Relaxed structures from a DFT study of interstitial Ni at the P core of the 30° Shockley partial in GaP (F-43m)

They can include metastable forms and reference structures, such as a clean host or a free molecule. Learned potentials proposed many of the starting structures, and made any amorphous part.

The defect in the dipole's cell (Ga288NiP288, charge -2), relaxed in r2SCAN:
577
Lattice="20.6184 -18.908 0.9328 19.5518 18.908 -0.8187 0 0 15.4207" pbc="T T T"
P 12.016 9.043 -0.359
Ga 27.63 9.873 -0.253
P 16.527 5.889 -0.185
Ga 25.445 6.693 -0.189
P 18.742 9.034 -0.156
P 25.421 9.052 -0.186
Ga 14.258 9.817 -0.231
P 14.288 12.185 -0.201
Ga 23.289 3.538 -0.093
P 23.229 5.899 -0.143
Ga 18.758 6.672 -0.146
Ga 20.971 9.823 -0.144
P 20.984 12.184 -0.106
Ga 16.53 12.966 -0.123
Ga 23.209 12.982 -0.124
P 16.594 15.328 -0.038
P 23.249 15.34 -0.049
Ga 18.838 16.13 -0.008
Ga 14.548 0.389 0.082
P 16.89 -3.542 0.212
Ga 25.833 -2.746 0.225
Ga 12.467 -2.764 0.297
P 30.429 -3.453 0.386
Ga 10.299 -5.911 0.528
Ga 30.411 -5.843 0.475
P 8.078 -6.691 0.607
P 10.286 -3.574 0.602
Ga 5.917 -2.752 0.724
Ga 32.696 -2.706 0.828
P 6.014 -0.388 0.832
Ga 3.833 0.41 0.926
P 39.635 -0.409 1.065
Ga 10.42 0.327 1.085
Ga 37.435 0.393 1.123
P 4.013 2.773 1.121
P 32.866 -0.358 1.233
Ga 6.257 3.564 1.162
P 6.369 5.921 1.285
P 10.835 2.673 1.391
Ga 33.162 3.607 1.446
P 33.2 5.956 1.486
Ga 8.647 6.616 1.486
P 30.951 2.891 1.613
P 13.12 5.823 1.632
Ga 28.76 6.747 1.62
P 28.747 9.092 1.648
Ga 10.891 9.838 1.55
Ga 13.117 3.427 1.68
P 26.562 5.911 1.729
Ga 15.362 6.635 1.726
P 15.371 9.01 1.708
P 17.725 2.743 1.825
P 24.41 2.752 1.837
Ga 19.943 3.53 1.842
Ga 26.616 3.548 1.778
P 19.887 5.89 1.787
Ga 22.109 6.679 1.784
P 22.088 9.04 1.779
Ga 17.609 9.804 1.768
Ga 24.31 9.836 1.75
P 17.635 12.171 1.805
P 24.315 12.195 1.789
Ga 19.868 12.967 1.829
P 28.891 -0.391 1.882
Ga 24.539 0.392 1.933
P 19.923 15.33 1.911
Ga 22.156 16.137 1.9
P 15.655 -0.399 2.027
P 22.331 -0.401 1.968
Ga 17.854 0.384 1.974
P 18.001 -16.146 2.123
Ga 20.224 -15.346 2.085
P 20.239 -3.543 2.106
Ga 15.765 -2.754 2.136
Ga 22.46 -2.758 2.105
P 20.293 -12.984 2.162
Ga 15.864 -12.18 2.227
Ga 22.526 -12.197 2.163
P 22.55 -9.834 2.195
Ga 24.787 -9.051 2.233
Ga 18.091 -9.042 2.205
P 18.072 -6.685 2.192
P 24.781 -6.688 2.212
Ga 20.293 -5.901 2.17
P 13.564 -3.547 2.239
P 26.978 -3.537 2.193
Ga 29.209 -2.711 2.236
Ga 30.941 0.632 2.243
P 15.871 -9.827 2.254
Ga 13.618 -5.894 2.276
Ga 27.019 -5.9 2.28
P 29.279 -9.892 2.378
Ga 11.42 -9.046 2.384
P 11.409 -6.7 2.427
P 31.533 -6.681 2.437
Ga 6.98 -5.901 2.554
Ga 33.784 -5.922 2.65
P 7.009 -3.549 2.625
Ga 9.22 -2.702 2.585
P 33.839 -3.556 2.736
Ga 36.104 -2.783 2.83
Ga 7.099 0.394 2.792
P 2.743 -0.401 2.857
P 9.254 -0.378 2.946
Ga 0.543 0.398 2.911
P 36.332 -0.423 3.032
Ga 34.142 0.361 3.13
P 7.313 2.734 3.08
P 34.243 2.753 3.331
Ga 9.643 3.186 3.366
P 9.756 5.679 3.419
Ga 32.096 6.732 3.433
P 29.858 6.027 3.547
Ga 11.974 6.583 3.541
P 12.001 8.99 3.497
Ga 29.885 3.704 3.552
Ga 14.241 9.796 3.624
Ga 27.634 9.847 3.596
P 14.333 2.701 3.658
P 27.728 2.761 3.698
Ga 16.555 3.507 3.722
P 16.519 5.872 3.666
P 23.231 5.894 3.709
Ga 18.749 6.662 3.705
Ga 25.446 6.69 3.662
P 18.737 9.025 3.696
P 25.419 9.045 3.666
Ga 20.966 9.817 3.709
P 14.273 12.173 3.655
P 20.978 12.178 3.747
Ga 16.515 12.958 3.734
Ga 23.203 12.974 3.729
Ga 27.805 0.377 3.824
P 21.078 2.745 3.777
Ga 23.289 3.534 3.758
P 16.574 15.323 3.827
P 23.243 15.333 3.808
P 19.009 -0.401 3.9
P 25.611 -0.403 3.899
Ga 21.21 0.387 3.883
Ga 18.815 16.127 3.85
P 21.316 -16.14 4.007
Ga 23.554 -15.343 4.008
Ga 19.113 -2.757 4.024
P 12.316 -0.438 4
Ga 14.478 0.343 3.95
Ni 10.61 1.008 3.996
Ga 16.898 -15.35 4.068
P 16.96 -12.986 4.137
P 23.633 -12.98 4.092
Ga 19.182 -12.196 4.098
Ga 25.88 -12.2 4.146
P 19.201 -9.834 4.128
Ga 21.428 -9.048 4.12
P 21.415 -6.688 4.105
Ga 16.955 -5.901 4.121
Ga 23.645 -5.906 4.125
P 16.905 -3.548 4.059
P 23.593 -3.547 4.054
Ga 25.821 -2.755 4.086
P 25.913 -9.83 4.173
Ga 14.761 -9.045 4.192
P 14.744 -6.696 4.184
P 28.173 -6.675 4.231
P 30.442 -3.45 4.235
Ga 12.457 -2.729 4.188
P 12.546 -9.835 4.28
Ga 28.164 -9.059 4.273
Ga 30.414 -5.842 4.325
Ga 10.294 -5.931 4.382
P 8.074 -6.714 4.457
P 10.279 -3.591 4.459
Ga 5.916 -2.772 4.58
Ga 32.731 -2.738 4.669
P 6.035 -0.411 4.737
Ga 31.008 0.628 4.724
Ga 3.85 0.402 4.812
P 39.579 -0.41 4.933
Ga 37.379 0.394 5.003
P 4.035 2.768 5.004
Ga 6.292 3.545 5.038
P 33.055 -0.415 5.077
P 6.375 5.907 5.147
Ga 33.181 3.612 5.281
P 33.205 5.959 5.341
Ga 8.654 6.606 5.287
P 30.985 2.874 5.43
Ga 10.89 9.835 5.391
P 11.054 2.559 5.481
P 13.156 5.839 5.496
Ga 28.754 6.744 5.5
P 28.745 9.084 5.512
Ga 13.23 3.455 5.586
Ga 26.607 3.548 5.614
P 19.886 5.887 5.639
P 26.556 5.909 5.584
Ga 15.383 6.65 5.578
Ga 22.107 6.671 5.636
P 15.381 9.019 5.561
P 22.079 9.029 5.633
Ga 17.616 9.808 5.62
Ga 24.3 9.814 5.604
P 24.293 12.167 5.644
P 29.066 -0.34 5.727
P 17.731 2.741 5.671
P 24.402 2.75 5.692
Ga 19.947 3.528 5.691
P 17.637 12.171 5.657
Ga 19.867 12.965 5.681
Ga 22.141 16.135 5.749
P 15.724 -0.416 5.839
P 22.312 -0.404 5.835
Ga 17.903 0.386 5.82
Ga 24.51 0.39 5.811
P 19.915 15.326 5.761
Ga 20.213 -15.344 5.946
P 17.987 -16.144 5.983
P 20.287 -12.982 6.019
Ga 22.52 -12.191 6.021
P 18.072 -6.687 6.05
Ga 20.292 -5.902 6.027
P 20.238 -3.545 5.964
P 26.998 -3.519 6.044
Ga 15.795 -2.768 5.989
Ga 22.457 -2.759 5.963
Ga 15.868 -12.179 6.08
P 15.872 -9.827 6.111
P 22.548 -9.828 6.051
Ga 18.091 -9.043 6.062
Ga 24.787 -9.045 6.089
P 24.786 -6.679 6.066
Ga 13.638 -5.934 6.128
Ga 27.027 -5.888 6.13
P 13.606 -3.592 6.07
Ga 29.235 -2.679 6.083
Ga 11.235 0.205 6.098
P 29.281 -9.901 6.214
Ga 11.431 -9.09 6.227
P 11.434 -6.758 6.248
P 31.53 -6.683 6.289
Ga 6.958 -5.961 6.404
Ga 9.175 -2.894 6.442
Ga 33.779 -5.922 6.511
P 6.954 -3.621 6.487
P 33.824 -3.554 6.613
Ga 36.085 -2.772 6.696
P 2.702 -0.403 6.7
Ga 7.086 0.394 6.702
Ga 0.519 0.403 6.751
P 36.261 -0.406 6.927
P 7.449 2.73 6.958
P 9.156 -0.61 7.131
Ga 34.054 0.42 7.051
P 34.227 2.787 7.199
Ga 9.769 3.407 7.225
P 9.77 5.812 7.264
Ga 32.092 6.723 7.295
P 12.014 9.027 7.347
Ga 29.89 3.598 7.388
P 29.872 5.955 7.396
Ga 12.009 6.64 7.381
P 14.418 2.724 7.546
P 27.708 2.776 7.544
P 16.539 5.887 7.523
Ga 25.442 6.679 7.52
P 25.415 9.035 7.522
Ga 14.256 9.81 7.476
Ga 27.626 9.839 7.453
P 14.284 12.18 7.508
Ga 27.881 0.423 7.62
P 21.078 2.745 7.635
Ga 16.624 3.526 7.596
Ga 23.29 3.534 7.615
P 23.226 5.892 7.566
Ga 18.764 6.672 7.561
P 18.742 9.032 7.552
Ga 20.969 9.817 7.565
P 20.973 12.177 7.603
Ga 16.526 12.963 7.586
Ga 23.196 12.966 7.583
P 25.669 -0.39 7.727
P 16.586 15.325 7.674
P 23.218 15.324 7.66
Ga 18.826 16.129 7.706
P 19.007 -0.402 7.772
Ga 14.659 0.379 7.755
Ga 21.206 0.387 7.754
P 21.314 -16.137 7.862
Ga 16.894 -15.345 7.93
Ga 23.553 -15.338 7.866
P 23.632 -12.976 7.946
P 16.911 -3.554 7.924
P 23.6 -3.539 7.908
Ga 19.118 -2.759 7.885
Ga 25.83 -2.744 7.933
P 12.519 -0.498 7.886
P 16.957 -12.982 7.996
Ga 19.179 -12.193 7.956
Ga 25.882 -12.203 8
P 19.201 -9.832 7.985
P 25.912 -9.833 8.026
Ga 21.428 -9.045 7.977
P 21.418 -6.684 7.961
Ga 16.956 -5.909 7.983
Ga 23.648 -5.899 7.978
Ga 12.524 -2.849 8.017
Ga 14.758 -9.058 8.054
Ga 28.164 -9.065 8.114
P 14.744 -6.709 8.052
P 28.17 -6.679 8.081
P 30.427 -3.453 8.093
P 12.537 -9.837 8.152
Ga 10.328 -6.056 8.203
Ga 30.409 -5.844 8.178
P 10.359 -3.748 8.237
P 8.076 -6.732 8.309
Ga 5.877 -2.781 8.427
Ga 32.694 -2.705 8.536
P 5.906 -0.406 8.564
Ga 3.757 0.425 8.654
P 39.608 -0.41 8.789
Ga 37.416 0.394 8.839
P 32.867 -0.357 8.943
P 4.055 2.777 8.851
Ga 6.341 3.536 8.892
P 6.383 5.905 9.001
Ga 33.159 3.607 9.162
P 33.198 5.956 9.208
Ga 8.646 6.651 9.153
Ga 10.895 9.851 9.246
P 10.991 2.693 9.257
P 30.948 2.892 9.325
P 13.164 5.881 9.343
Ga 28.759 6.74 9.333
P 9.207 -0.615 9.392
Ga 13.223 3.512 9.407
P 26.561 5.909 9.441
Ga 15.401 6.668 9.433
P 15.388 9.034 9.418
P 28.746 9.083 9.362
P 17.753 2.744 9.547
P 24.409 2.751 9.549
Ga 26.616 3.546 9.49
P 19.892 5.892 9.498
Ga 22.113 6.677 9.495
P 22.085 9.035 9.489
Ga 17.623 9.817 9.478
Ga 24.306 9.822 9.458
P 17.64 12.18 9.516
P 24.303 12.177 9.493
Ga 19.872 12.97 9.541
P 28.89 -0.389 9.593
Ga 24.543 0.392 9.649
Ga 19.965 3.532 9.557
P 19.921 15.331 9.623
Ga 22.15 16.136 9.612
P 15.709 -0.41 9.727
P 22.335 -0.4 9.688
Ga 11.313 0.375 9.658
Ga 17.901 0.388 9.692
P 17.993 -16.144 9.836
Ga 20.214 -15.342 9.801
P 20.245 -3.544 9.823
Ga 22.465 -2.757 9.819
P 20.287 -12.981 9.874
Ga 15.863 -12.184 9.941
Ga 22.519 -12.191 9.876
P 22.547 -9.829 9.906
Ga 18.091 -9.044 9.92
Ga 24.783 -9.045 9.94
P 18.076 -6.688 9.91
P 24.779 -6.683 9.92
Ga 20.296 -5.901 9.884
P 26.976 -3.534 9.9
Ga 15.802 -2.768 9.851
Ga 29.208 -2.709 9.944
P 15.872 -9.831 9.972
Ga 13.632 -5.941 9.993
Ga 27.017 -5.897 9.981
P 13.608 -3.594 9.955
Ga 30.941 0.633 9.955
P 29.279 -9.869 10.071
Ga 11.425 -9.071 10.107
P 11.418 -6.729 10.148
P 31.534 -6.672 10.142
Ga 9.211 -2.889 10.091
Ga 6.968 -5.946 10.25
P 6.983 -3.599 10.307
Ga 33.786 -5.917 10.357
P 33.838 -3.553 10.447
Ga 7.207 0.389 10.376
Ga 36.103 -2.782 10.543
P 2.712 -0.403 10.58
Ga 0.52 0.404 10.632
P 36.326 -0.422 10.751
Ga 34.138 0.361 10.845
P 7.5 2.722 10.815
P 34.238 2.752 11.044
Ga 9.798 3.458 11.11
P 9.77 5.85 11.117
Ga 12.014 6.662 11.241
Ga 32.094 6.74 11.156
P 12.017 9.044 11.203
Ga 29.885 3.706 11.265
P 29.857 6.03 11.263
Ga 14.26 9.824 11.333
Ga 27.638 9.857 11.308
P 14.37 2.744 11.384
P 27.728 2.763 11.411
Ga 16.599 3.53 11.444
P 16.536 5.892 11.379
P 23.234 5.898 11.422
Ga 18.766 6.674 11.418
Ga 25.45 6.695 11.375
P 18.748 9.036 11.408
P 25.423 9.053 11.377
Ga 20.976 9.825 11.421
P 14.282 12.194 11.366
Ga 16.525 12.969 11.447
Ga 23.216 12.982 11.438
Ga 27.807 0.378 11.538
P 21.085 2.747 11.497
Ga 23.295 3.537 11.474
P 20.989 12.187 11.457
P 16.58 15.331 11.539
P 23.267 15.343 11.509
P 12.347 -0.434 11.603
P 19.011 -0.401 11.631
P 25.614 -0.403 11.613
Ga 14.546 0.392 11.608
Ga 21.214 0.389 11.606
Ga 18.822 16.13 11.565
P 21.32 -16.135 11.714
Ga 23.563 -15.337 11.714
Ga 19.121 -2.758 11.742
Ga 16.891 -15.35 11.78
P 23.634 -12.974 11.8
Ga 19.18 -12.194 11.812
Ga 25.88 -12.194 11.848
P 19.201 -9.833 11.842
Ga 21.428 -9.046 11.833
P 21.417 -6.686 11.819
Ga 16.958 -5.905 11.84
Ga 23.647 -5.903 11.836
P 16.912 -3.549 11.784
P 23.595 -3.545 11.768
Ga 25.824 -2.755 11.798
P 16.959 -12.986 11.851
P 25.913 -9.824 11.876
Ga 14.762 -9.051 11.913
P 14.746 -6.703 11.912
P 28.172 -6.659 11.934
P 30.442 -3.445 11.945
Ga 12.463 -2.786 11.852
P 12.542 -9.823 12.016
Ga 28.158 -9.037 11.968
Ga 30.416 -5.835 12.032
Ga 10.282 -5.883 12.065
P 10.246 -3.51 12.097
P 8.076 -6.7 12.165
Ga 5.947 -2.764 12.279
Ga 32.731 -2.736 12.38
P 6.145 -0.397 12.36
Ga 31.008 0.629 12.437
Ga 3.919 0.404 12.463
P 39.579 -0.408 12.655
Ga 37.378 0.395 12.72
P 4.069 2.771 12.691
Ga 6.33 3.545 12.729
P 33.053 -0.415 12.791
P 6.382 5.917 12.837
Ga 33.18 3.613 12.994
Ga 8.63 6.696 12.995
P 10.962 2.727 13.107
P 30.985 2.875 13.142
P 33.207 5.96 13.056
Ga 10.896 9.859 13.106
P 13.16 5.894 13.2
Ga 28.756 6.759 13.214
P 28.744 9.104 13.229
Ga 13.198 3.527 13.264
Ga 26.61 3.555 13.327
P 26.559 5.918 13.297
Ga 15.398 6.672 13.29
Ga 22.112 6.68 13.349
P 15.389 9.038 13.272
P 22.089 9.041 13.345
Ga 17.625 9.819 13.332
Ga 24.311 9.835 13.316
P 29.067 -0.34 13.44
P 17.729 2.746 13.395
P 24.406 2.753 13.407
Ga 19.95 3.531 13.41
P 19.889 5.892 13.355
P 17.647 12.181 13.369
P 24.314 12.193 13.355
Ga 19.88 12.974 13.393
Ga 11.253 0.389 13.462
Ga 17.861 0.387 13.531
Ga 24.512 0.392 13.526
P 19.938 15.334 13.47
Ga 22.172 16.142 13.457
Ga 20.209 -15.343 13.65
P 15.653 -0.4 13.564
P 22.313 -0.403 13.553
P 17.985 -16.144 13.69
P 20.288 -12.981 13.728
Ga 22.521 -12.189 13.73
Ga 20.294 -5.902 13.741
P 20.24 -3.545 13.682
Ga 15.775 -2.757 13.696
Ga 22.459 -2.759 13.678
Ga 15.869 -12.179 13.795
P 15.874 -9.826 13.829
P 22.551 -9.826 13.76
Ga 18.092 -9.042 13.776
Ga 24.789 -9.041 13.796
P 18.073 -6.686 13.767
P 24.789 -6.677 13.776
Ga 13.619 -5.91 13.835
Ga 27.03 -5.888 13.844
P 13.575 -3.561 13.783
P 27.001 -3.52 13.757
Ga 29.238 -2.679 13.795
P 29.274 -9.839 13.918
Ga 11.414 -9.027 13.947
P 11.395 -6.671 13.976
P 31.533 -6.666 14
Ga 6.981 -5.913 14.117
Ga 9.21 -2.745 14.136
Ga 33.784 -5.912 14.224
P 7.002 -3.563 14.192
P 33.828 -3.548 14.325
Ga 36.09 -2.769 14.409
P 2.772 -0.396 14.38
P 9.294 -0.414 14.426
Ga 0.567 0.401 14.448
Ga 7.161 0.446 14.359
P 36.263 -0.405 14.641
P 7.429 2.788 14.675
Ga 34.055 0.42 14.763
P 34.23 2.785 14.908
Ga 9.718 3.552 14.915
P 9.744 5.91 14.947
Ga 32.089 6.739 15
Ga 29.892 3.603 15.098
P 29.873 5.961 15.106
Ga 12.002 6.66 15.101
P 14.357 2.734 15.231
Ga 27.883 0.425 15.331
P 21.076 2.746 15.349
P 27.711 2.779 15.256
Ga 16.581 3.527 15.301
P 12.378 -0.428 15.444
P 25.672 -0.391 15.439
P 18.979 -0.4 15.478
Ga 21.186 0.387 15.46
P 21.317 -16.139 15.556
Ga 16.897 -15.346 15.641
Ga 23.551 -15.342 15.552
P 23.638 -12.979 15.648
P 23.603 -3.541 15.62
Ga 19.103 -2.756 15.593
P 16.961 -12.984 15.707
Ga 19.183 -12.195 15.667
Ga 25.885 -12.197 15.7
P 19.205 -9.833 15.696
P 25.913 -9.829 15.732
Ga 21.432 -9.046 15.688
P 21.422 -6.686 15.672
Ga 16.945 -5.898 15.69
Ga 23.652 -5.901 15.69
Ga 28.164 -9.061 15.844
Ga 14.752 -9.04 15.763
P 14.729 -6.688 15.759
P 28.172 -6.676 15.801
P 12.53 -9.815 15.854
